Relaxed structures from a DFT study of the aqueous equilibrium [Pb(NH3)5]²⁺ + NH3 ⇌ [Pb(NH3)6]²⁺

They can include metastable forms and fragments. Learned potentials proposed many of the starting structures.

A dissolved species (18 H, 6 N and 1 Pb atoms, charge +2, singlet), relaxed in B3LYP-D4 in a continuum of water:
25
pbc="F F F"
Pb -0.042 -0.169 -0.699
N -0.903 2.372 -1.664
H -0.259 2.752 -2.361
H -0.977 3.068 -0.919
H -1.821 2.32 -2.112
N 1.354 1.593 0.585
H 1.951 2.1 -0.072
H 1.968 1.182 1.291
H 0.772 2.289 1.058
N -1.796 0.671 1.007
H -2.702 0.773 0.542
H -1.562 1.582 1.408
H -1.932 0.023 1.786
N 0.628 -1.527 1.397
H 1.439 -1.136 1.882
H -0.128 -1.601 2.081
H 0.877 -2.48 1.122
N -1.982 -2.245 -0.488
H -2.833 -2.017 -1.008
H -2.266 -2.428 0.477
H -1.636 -3.13 -0.866
N 2.687 -0.922 -1.073
H 2.783 -1.917 -1.286
H 3.126 -0.414 -1.844
H 3.253 -0.741 -0.241

A dissolved species (18 H, 6 N and 1 Pb atoms, charge +2, singlet), relaxed in B3LYP-D4 in a continuum of water:
25
pbc="F F F"
Pb 0.621 -0.265 0.267
N -0.51 -2.047 2.182
H -0.289 -3.021 1.964
H -0.16 -1.871 3.127
H -1.53 -1.98 2.228
N 0.119 1.471 -1.586
H 0.997 1.824 -1.973
H -0.414 1.078 -2.365
H -0.401 2.281 -1.241
N -1.314 1.052 1.373
H -1.454 1.976 0.959
H -2.208 0.558 1.321
H -1.11 1.196 2.365
N 1.589 -1.413 -2.152
H 1.752 -2.419 -2.059
H 2.478 -0.998 -2.441
H 0.939 -1.291 -2.932
N -1.426 -1.354 -0.877
H -1.277 -2.363 -0.955
H -2.294 -1.222 -0.353
H -1.588 -1.003 -1.823
N 1.755 2.204 1.153
H 1.985 2.184 2.149
H 2.62 2.43 0.657
H 1.12 2.992 1.012

A dissolved species (18 H, 6 N and 1 Pb atoms, charge +2, singlet), relaxed in B3LYP-D4 in a continuum of water:
25
pbc="F F F"
Pb 0.399 -0.046 -0.833
N 2.615 -0.429 0.77
H 3.29 0.333 0.682
H 3.11 -1.294 0.542
H 2.363 -0.486 1.759
N 1.164 2.381 0.223
H 1.734 2.297 1.067
H 1.721 2.904 -0.457
H 0.364 2.972 0.462
N -1.504 1.894 -1.434
H -2.142 1.596 -2.174
H -2.081 2.116 -0.619
H -1.08 2.772 -1.741
N -2.077 -1.2 -1.127
H -2.284 -1.348 -2.117
H -2.164 -2.109 -0.668
H -2.823 -0.607 -0.757
N 0.595 -2.708 -0.135
H 0.01 -3.309 -0.719
H 1.554 -3.051 -0.221
H 0.31 -2.87 0.834
N -0.646 0.037 1.411
H 0 0.384 2.124
H -1.459 0.657 1.412
H -0.969 -0.885 1.715

A dissolved species (18 H, 6 N and 1 Pb atoms, charge +2, singlet), relaxed in B3LYP-D4 in a continuum of water:
25
pbc="F F F"
Pb 0.096 0.142 -0.705
N -0.206 -2.055 0.626
H -0.275 -2.844 -0.02
H 0.582 -2.247 1.249
H -1.053 -2.062 1.199
N -2.382 -0.939 -1.554
H -2.907 -1.362 -0.786
H -2.986 -0.225 -1.968
H -2.258 -1.665 -2.263
N 1.548 0.566 1.4
H 1.112 0.208 2.253
H 1.715 1.564 1.545
H 2.463 0.116 1.32
N 2.453 -1.42 -1.175
H 2.293 -2.121 -1.902
H 3.241 -0.848 -1.487
H 2.767 -1.925 -0.343
N -1.65 0.906 1.041
H -1.242 1.493 1.772
H -2.117 0.124 1.505
H -2.378 1.46 0.584
N 0.28 2.995 -0.58
H 1.169 3.342 -0.949
H -0.458 3.436 -1.133
H 0.193 3.36 0.371

A dissolved species (18 H, 6 N and 1 Pb atoms, charge +2, singlet), relaxed in B3LYP-D4 in a continuum of water:
25
pbc="F F F"
Pb 0.485 0.344 -0.711
N -0.944 -1.58 -2.113
H -1.529 -1.169 -2.843
H -1.569 -2.105 -1.495
H -0.336 -2.265 -2.567
N 0.077 2.665 0.736
H 0.956 3.127 0.98
H -0.416 2.489 1.615
H -0.482 3.345 0.217
N -2.106 1.172 -1.132
H -2.236 1.446 -2.108
H -2.779 0.427 -0.944
H -2.383 1.974 -0.561
N 1.539 -2.147 -0.221
H 2.276 -2.359 -0.898
H 1.958 -2.233 0.707
H 0.841 -2.889 -0.304
N -0.793 -0.535 1.22
H -0.178 -0.875 1.963
H -1.39 -1.317 0.938
H -1.401 0.179 1.627
N 2.405 0.553 1.266
H 2.031 0.302 2.184
H 3.209 -0.055 1.098
H 2.765 1.507 1.346

A dissolved species with 12 outer waters (42 H, 6 N, 12 O and 1 Pb atoms, charge +2, singlet), relaxed in B3LYP-D4 in a continuum of water:
61
pbc="F F F"
Pb 0.995 -0.767 -2.615
N 3.291 -0.223 -1.226
H 3.86 0.515 -1.643
H 3.869 -1.066 -1.171
H 3.08 0.06 -0.264
N 1.598 1.904 -2.975
H 2.592 2.118 -2.882
H 1.311 2.219 -3.904
H 1.095 2.481 -2.293
N -1.296 0.617 -3.493
H -1.662 0.238 -4.368
H -2.03 0.505 -2.788
H -1.163 1.62 -3.635
N -1.362 -2.247 -2.298
H -1.79 -2.445 -3.205
H -1.254 -3.139 -1.815
H -2.03 -1.684 -1.767
N 1.441 -2.698 -0.745
H 0.907 -3.546 -0.943
H 2.432 -2.953 -0.744
H 1.198 -2.409 0.207
N 0.073 0.26 -0.61
H 0.813 0.507 0.048
H -0.44 1.112 -0.832
H -0.565 -0.372 -0.126
O -2.071 -1.479 1.162
H -2.311 -2.421 0.995
H -2.515 -0.956 0.448
O 0.53 -1.679 2.155
H -0.39 -1.563 1.824
H 0.441 -2.057 3.041
O -3.163 0.021 -0.854
H -2.995 0.969 -0.599
H -4.125 -0.054 -0.936
O -2.662 2.575 -0.099
H -2.472 2.525 0.866
H -1.829 2.937 -0.479
O -2.619 -4.137 0.669
H -3.457 -4.453 1.042
H -2.715 -4.272 -0.288
O -1.911 2.387 2.574
H -2.283 3.027 3.199
H -2.118 1.49 2.95
O -2.505 -0.102 3.476
H -1.854 -0.422 4.118
H -2.377 -0.672 2.676
O 0.677 2.892 1.706
H 1.106 2.016 1.595
H -0.215 2.692 2.077
O 2.183 0.472 1.704
H 1.618 -0.292 1.969
H 2.504 0.874 2.536
O 4.568 -3.104 -0.953
H 5.085 -3.331 -0.165
H 4.942 -3.66 -1.654
O -0.12 3.486 -0.865
H -0.07 4.441 -1.016
H 0.236 3.347 0.049
O 2.577 2.282 3.895
H 3.384 2.817 3.934
H 1.963 2.795 3.335

A dissolved species with 12 outer waters (44 H, 6 N, 13 O and 1 Pb atoms, charge +2, singlet), relaxed in B3LYP-D4 in a continuum of water:
64
pbc="F F F"
Pb 2.051 -0.18 0.385
N 3.329 -0.32 2.919
H 3.802 0.547 3.183
H 4.029 -1.063 2.959
H 2.646 -0.521 3.653
N 2.108 2.385 1.488
H 2.811 2.514 2.218
H 2.3 3.076 0.761
H 1.202 2.627 1.893
N 0.153 1.314 -0.783
H 0.218 1.242 -1.797
H -0.788 1.018 -0.526
H 0.227 2.302 -0.547
N 0.448 -1.733 -1.155
H 0.835 -2.66 -1.338
H -0.446 -1.866 -0.675
H 0.242 -1.308 -2.059
N 2.077 -2.825 1.265
H 1.134 -3.205 1.367
H 2.564 -3.417 0.589
H 2.546 -2.951 2.163
N 0.153 -0.298 1.92
H 0.362 -0.821 2.776
H -0.176 0.638 2.172
H -0.626 -0.769 1.457
O 1.999 0.29 -3.684
H 1.023 0.22 -3.672
H 2.219 1.074 -3.134
O -3.272 -3.102 -1.714
H -2.634 -3.031 -2.47
H -3.479 -4.045 -1.646
O 1.069 4.544 -1.736
H 0.507 4.534 -0.922
H 0.442 4.613 -2.471
O -2.946 0.693 0.368
H -2.718 -0.264 0.513
H -3.875 0.778 0.634
O -0.483 4.621 0.53
H -0.799 3.812 1.004
H -0.009 5.133 1.203
O -2.257 -1.894 0.522
H -2.616 -2.405 -0.243
H -1.913 -2.543 1.178
O -1.066 -3.606 2.322
H -1.622 -4.26 2.771
H -0.548 -3.172 3.039
O -1.381 2.403 1.889
H -1.902 2.672 2.66
H -1.978 1.811 1.369
O -2.897 0.952 -2.408
H -2.965 1.902 -2.585
H -2.914 0.877 -1.424
O -1.529 -2.817 -3.818
H -0.717 -3.316 -3.644
H -1.246 -1.87 -3.831
O -0.835 -0.137 -3.836
H -1.022 0.169 -4.736
H -1.535 0.287 -3.274
O 0.519 -2.299 4.208
H 1.383 -2.726 4.324
H 0.163 -2.209 5.105
O 2.843 2.477 -2.127
H 3.596 2.896 -2.569
H 2.194 3.209 -1.983
